Relaxed structures: β-Al0.5Ga1.5O3/β-AlIn0.5Ga0.5O3 on β-Ga2O3(001)

Each layer is strained to the substrate's lattice, and an alloy is one ordered cell. In a superlattice, the layers' middles were held while the interfaces relaxed.

A superlattice of the two layers (Al15Ga20In5O60), relaxed in r2SCAN:
100
Lattice="12.254 0 0 0 3.039 0 5.5506 0 28.2361" pbc="T T T"
O 1.769 0 0.495
O 7.976 1.52 0.701
Ga 10.865 0 1.128
Ga 4.79 1.52 1.224
O 5.818 0 1.43
O 11.839 1.52 1.477
Ga 1.521 1.52 1.68
Al 7.646 0 1.796
O 9.47 0 2.395
O 3.394 1.52 2.452
O 7.44 1.52 3.119
O 1.391 0 3.152
Al 3.203 0 3.815
Ga 9.339 1.52 3.805
O 5.071 0 4.094
O 11.243 1.52 4.143
Ga 12.244 0 4.403
Ga 6.082 1.52 4.41
O 8.979 0 4.948
O 2.931 1.52 4.924
O 12.714 0 6.171
O 6.509 1.52 6.196
Ga 9.45 0 6.716
Ga 3.358 1.52 6.71
O 4.364 0 7
O 10.452 1.52 7.005
Al 6.203 0 7.298
Ga 12.383 1.52 7.325
O 8.039 0 7.941
O 2.011 1.52 8.02
O 12.248 0 8.738
O 6.022 1.52 8.659
Al 14.084 0 9.382
Ga 7.904 1.52 9.354
O 3.669 0 9.679
O 9.834 1.52 9.674
Ga 10.828 0 9.959
Ga 4.694 1.52 9.994
O 7.537 0 10.498
O 13.814 1.52 10.486
O 11.247 0 11.729
O 5.158 1.52 11.795
Ga 14.317 1.52 12.239
Ga 7.998 0 12.274
O 8.982 1.52 12.504
O 3.044 0 12.645
Al 4.918 0 12.94
Ga 10.863 1.52 12.861
O 12.861 1.52 13.408
O 6.717 0 13.622
O 10.628 0 14.264
O 4.818 1.52 14.303
In 12.727 0 14.919
Al 6.629 1.52 15.039
O 8.483 1.52 15.281
O 14.782 0 15.418
Al 9.374 0 15.582
Ga 3.532 1.52 15.628
O 6.382 0 16.18
O 12.181 1.52 16.215
O 9.736 0 17.326
O 4.09 1.52 17.351
Ga 12.776 1.52 17.898
Al 6.769 0 17.955
O 13.743 0 18.231
O 7.658 1.52 18.198
Al 9.476 1.52 18.455
In 15.844 0 18.687
O 11.344 1.52 19.052
O 5.645 0 19.385
O 9.278 0 19.883
O 15.834 1.52 20.216
In 11.334 0 20.581
Al 5.448 1.52 20.813
O 13.435 0 21.037
O 7.266 1.52 21.071
Al 8.136 0 21.305
Ga 14.411 1.52 21.384
O 5.161 0 21.938
O 10.906 1.52 21.923
O 8.489 0 23.065
O 14.998 1.52 23.08
Ga 11.493 1.52 23.618
Al 5.513 0 23.698
O 12.466 0 23.93
O 6.389 1.52 23.95
Al 8.225 1.52 24.196
In 14.532 0 24.417
O 10.082 1.52 24.816
O 16.615 0 25.096
O 8.025 0 25.629
O 14.543 1.52 25.942
In 10.084 0 26.38
Al 16.413 1.52 26.462
O 12.208 0 26.73
O 5.97 1.52 26.807
Al 6.858 0 27.003
Ga 13.146 1.52 27.171
O 16.079 0 27.566
O 9.731 1.52 27.747
